Relaxed structures: P41212 TeO2(100) on C2/c Y2SiO5(11-1)

2 cells of TeO2(100) on 1 of Y2SiO5(11-1), with [001] along [1-10]; the film is strained by +4.6% and −0.1% in the plane and −1.8% along its normal. The learned potential PET-MAD placed the film on the substrate, for up to three pairs of terminations. DFT then relaxed up to 6 Å on each side of the interface, with the rest of the substrate held and the rest of the film rigid, and the same atoms of each slab alone.

The interface (144 O, 16 Si, 32 Te and 32 Y atoms), relaxed in r2SCAN+rVV10:
224
Lattice="7.9476 0 0 -0.1044 9.5448 0 0 0 56" pbc="T T F"
O 3.548 8.671 7.243
O 0.922 3.661 7.415
Y 4.084 6.621 7.562
O 2.619 1.518 8.018
O 5.452 4.922 8.035
Y 1.409 8.827 8.106
O 0.156 1.09 8.341
Si 1.235 2.329 8.264
O 2.191 6.558 8.446
Y 4.394 0.55 8.82
Y 0.463 5.214 8.876
O 7.532 7.509 8.877
O 5.329 2.5 9.386
Si 5.303 4.134 9.44
O 4.872 7.447 9.392
O 1.173 2.959 9.807
Si 6.354 7.928 9.928
O 2.545 8.983 9.94
O 6.093 9.52 10.151
O 6.704 4.426 10.295
O 3.997 4.655 10.282
Y 7.222 1.972 10.703
Y 3.17 6.748 10.8
O 1.357 5.557 10.961
Si 2.288 0.057 11.425
O 6.557 7.28 11.404
Y 2.388 3.555 11.543
O 0.717 0.311 11.592
O 3.171 1.407 11.591
Y 7.481 5.396 12.21
O 2.825 8.429 12.351
O 0.404 3.325 12.475
O 6.283 1.477 12.71
O 3.729 5.921 12.874
Y 7.011 8.903 12.953
Y 4.277 1.236 13.587
O 3.505 3.375 13.558
O 5.938 4.474 13.562
O 0.182 7.056 13.668
Si 4.364 4.738 13.8
O 5.174 8.804 14.164
Y 7.342 2.803 14.356
Y 3.345 7.6 14.412
O 2.602 0.195 14.719
O 7.853 0.328 14.88
O 0.321 4.816 15.068
Si 0.208 6.441 15.176
O 4.047 5.287 15.317
O 5.449 1.877 15.435
Si 1.341 0.723 15.576
O 1.228 2.347 15.683
O 1.644 6.836 15.871
O 6.895 6.968 16.033
Y 6.048 9.109 16.34
Y 2.155 4.36 16.396
O 4.218 7.904 16.588
Si 5.132 2.426 16.952
O 1.367 0.107 17.084
O 3.558 2.689 17.19
O 5.992 3.788 17.194
Y 5.219 5.928 17.165
Y 2.381 7.805 17.799
O 5.768 1.242 17.878
O 3.214 5.686 18.042
O 1.163 3.862 18.301
Y 1.995 1.744 18.544
O 6.556 8.306 18.465
O 6.333 5.761 19.149
Y 7.105 3.621 19.178
O 0.818 6.859 19.153
O 3.01 9.441 19.259
Si 7.192 7.123 19.391
O 0.159 1.645 19.755
Y 2.222 5.189 19.947
Y 6.276 0.44 20.003
O 5.43 2.58 20.31
O 2.732 2.713 20.471
O 3.148 7.202 20.66
Si 3.036 8.826 20.767
O 6.875 7.672 20.908
O 0.329 4.262 21.026
Si 4.168 3.108 21.167
O 4.056 4.732 21.274
O 4.472 9.221 21.462
O 1.775 9.353 21.624
Y 1.032 1.949 21.931
Y 4.982 6.745 21.987
O 7.15 0.744 22.179
Si 0.012 4.811 22.543
O 4.194 2.493 22.675
O 6.386 5.075 22.781
O 0.871 6.173 22.785
Y 0.099 8.313 22.755
Y 5.313 0.645 23.39
O 0.648 3.628 23.469
O 6.041 8.072 23.633
O 3.927 6.253 23.86
O 1.518 1.11 24.018
Y 4.814 4.152 24.063
O 3.637 9.253 24.748
Y 1.955 5.967 24.778
O 1.227 8.117 24.765
O 5.872 2.328 24.891
Si 2.06 9.5 24.974
O 3.015 3.98 25.355
Y 1.18 2.761 25.598
Y 5.078 7.605 25.573
O 5.588 5.207 25.876
O 6.243 0.056 26.112
O 0.364 4.883 26.11
Si 6.033 1.653 26.37
O 1.818 0.582 26.456
O 3.164 6.458 26.622
Si 6.94 5.432 26.801
O 6.951 7.061 26.896
O 7.477 2.072 27.022
O 4.758 2.102 27.303
Y 3.968 4.294 27.348
Y 7.795 8.969 27.625
O 4.211 8.557 27.803
O 2.223 3.078 27.908
Si 3.123 7.377 27.964
O 6.574 4.615 28.147
Y 3.049 0.873 28.329
O 1.737 8.057 28.332
Y 0.234 3.217 28.892
O 3.773 6.216 29.03
O 0.968 1.032 29.372
O 6.501 1.975 29.709
O 7.056 8.555 29.698
Te 5.017 2.903 30.253
O 3.865 1.452 30.41
Te 4.825 7.006 30.525
O 5.91 5.561 30.792
Te 0.087 0.171 30.88
O 0.305 3.983 30.985
O 1.487 8.69 31.29
O 3.478 6.599 31.763
O 5.668 3.148 32.045
Te 7.192 4.457 32.41
Te 3.003 4.775 32.706
Te 2.967 9.395 32.666
O 1.874 1.265 33.04
O 1.381 5.64 33.116
O 7.784 2.921 33.515
O 7.434 7.721 33.523
O 4.53 0.471 33.84
O 4.458 5.223 33.802
O 2.365 8.238 34.097
O 2.6 3.537 34.299
Te 1.191 2.371 34.737
Te 0.801 7.193 34.657
Te 5.112 2.023 34.935
Te 5.042 6.897 34.978
O 6.495 5.748 35.425
O 6.611 0.983 35.483
O 0.581 3.965 36.016
O 0.529 8.737 36.016
O 3.668 1.65 36.108
O 3.616 6.422 36.108
O 5.654 3.342 36.577
O 5.602 8.114 36.577
Te 7.056 4.508 37.067
Te 7.004 9.281 37.067
Te 3.082 4.757 37.336
Te 3.029 9.53 37.336
O 1.69 1.147 37.81
O 1.638 5.92 37.81
O 7.607 2.904 38.365
O 7.555 7.676 38.365
O 4.587 0.44 38.45
O 4.534 5.213 38.45
O 2.538 3.517 38.921
O 2.486 8.289 38.921
Te 1.131 2.359 39.415
Te 1.079 7.131 39.415
Te 5.114 2.11 39.678
Te 5.062 6.882 39.678
O 6.557 0.943 40.149
O 6.505 5.715 40.149
O 0.581 3.965 40.706
O 0.529 8.737 40.706
O 3.668 1.65 40.798
O 3.616 6.422 40.798
O 5.654 3.342 41.268
O 5.602 8.114 41.268
Te 7.056 4.508 41.758
Te 7.004 9.281 41.758
Te 3.082 4.757 42.027
Te 3.029 9.53 42.027
O 1.69 1.147 42.501
O 1.638 5.92 42.501
O 4.587 0.44 43.141
O 7.607 2.904 43.056
O 4.534 5.213 43.141
O 7.555 7.676 43.056
O 2.51 3.57 43.67
O 2.458 8.343 43.67
Te 1.11 2.392 44.156
Te 1.058 7.164 44.156
Te 5.111 2.073 44.393
Te 5.059 6.845 44.393
O 6.54 0.951 44.947
O 6.488 5.724 44.947
O 3.65 1.525 45.44
O 3.597 6.297 45.44
O 0.474 3.925 45.5
O 0.422 8.697 45.5
O 5.544 3.338 46.019
O 5.492 8.111 46.019
Te 6.951 4.461 46.568
Te 6.899 9.234 46.568
Te 3.266 0.055 46.889
Te 3.214 4.828 46.889
O 1.815 1.434 47.178
O 1.763 6.207 47.178
O 4.625 0.597 47.946
O 4.573 5.369 47.946
O 7.495 2.861 47.959
O 7.443 7.633 47.959
O 2.167 3.917 48.612
O 2.115 8.69 48.612
Te 1.169 2.343 48.735
Te 1.117 7.115 48.735

The strained slab of P41212 TeO2(100) alone (64 O and 32 Te atoms), relaxed in r2SCAN+rVV10:
96
Lattice="7.9476 0 0 -0.1044 9.5448 0 0 0 32" pbc="T T F"
Te 5.207 2.185 6.847
Te 5.154 6.957 6.847
O 6.23 0.646 6.994
O 6.176 5.418 6.993
O 3.595 1.648 7.592
O 0.601 3.954 7.62
O 3.542 6.421 7.592
O 0.55 8.726 7.62
O 5.788 3.126 8.4
O 5.736 7.898 8.4
Te 7.228 4.494 8.705
Te 7.176 9.266 8.705
Te 3.041 0.069 9.01
Te 2.99 4.842 9.01
O 1.636 1.192 9.545
O 1.584 5.963 9.546
O 4.496 0.624 10.079
O 7.659 3.007 10.121
O 4.444 5.396 10.079
O 7.607 7.78 10.121
O 2.563 3.59 10.623
O 2.511 8.363 10.623
Te 1.158 2.453 11.177
Te 1.105 7.225 11.177
Te 5.141 2.162 11.398
Te 5.089 6.934 11.398
O 6.553 0.99 11.868
O 6.501 5.762 11.868
O 0.627 4.027 12.46
O 0.575 8.8 12.46
O 3.714 1.712 12.552
O 3.662 6.485 12.552
O 5.7 3.405 13.022
O 5.648 8.177 13.022
Te 7.103 4.571 13.511
Te 7.05 9.344 13.511
Te 3.18 0.048 13.781
Te 3.128 4.82 13.781
O 1.736 1.21 14.255
O 1.684 5.982 14.255
O 7.654 2.967 14.81
O 7.601 7.739 14.81
O 4.633 0.503 14.895
O 4.581 5.276 14.895
O 2.584 3.579 15.365
O 2.532 8.352 15.365
Te 1.177 2.422 15.86
Te 1.125 7.194 15.86
Te 5.16 2.172 16.122
Te 5.108 6.945 16.122
O 6.603 1.006 16.593
O 6.551 5.778 16.593
O 3.714 1.712 17.243
O 0.627 4.027 17.151
O 3.662 6.485 17.243
O 0.575 8.8 17.151
O 5.7 3.405 17.712
O 5.648 8.177 17.712
Te 7.103 4.571 18.202
Te 7.05 9.344 18.202
Te 3.18 0.048 18.471
Te 3.128 4.82 18.471
O 1.736 1.21 18.945
O 1.684 5.982 18.945
O 7.654 2.967 19.5
O 7.601 7.739 19.5
O 4.633 0.503 19.585
O 4.581 5.276 19.585
O 2.556 3.633 20.115
O 2.504 8.406 20.115
Te 1.156 2.454 20.6
Te 1.104 7.227 20.6
Te 5.157 2.136 20.838
Te 5.105 6.908 20.838
O 6.587 1.014 21.391
O 6.534 5.787 21.391
O 3.696 1.587 21.885
O 0.52 3.988 21.944
O 3.644 6.36 21.885
O 0.468 8.76 21.944
O 5.59 3.401 22.464
O 5.538 8.173 22.464
Te 6.997 4.524 23.013
Te 6.945 9.296 23.013
Te 3.312 0.118 23.334
Te 3.26 4.891 23.334
O 1.861 1.497 23.622
O 1.809 6.27 23.622
O 4.671 0.66 24.39
O 7.542 2.924 24.403
O 4.619 5.432 24.39
O 7.489 7.696 24.403
O 2.214 3.98 25.057
O 2.161 8.753 25.057
Te 1.216 2.406 25.179
Te 1.164 7.178 25.179
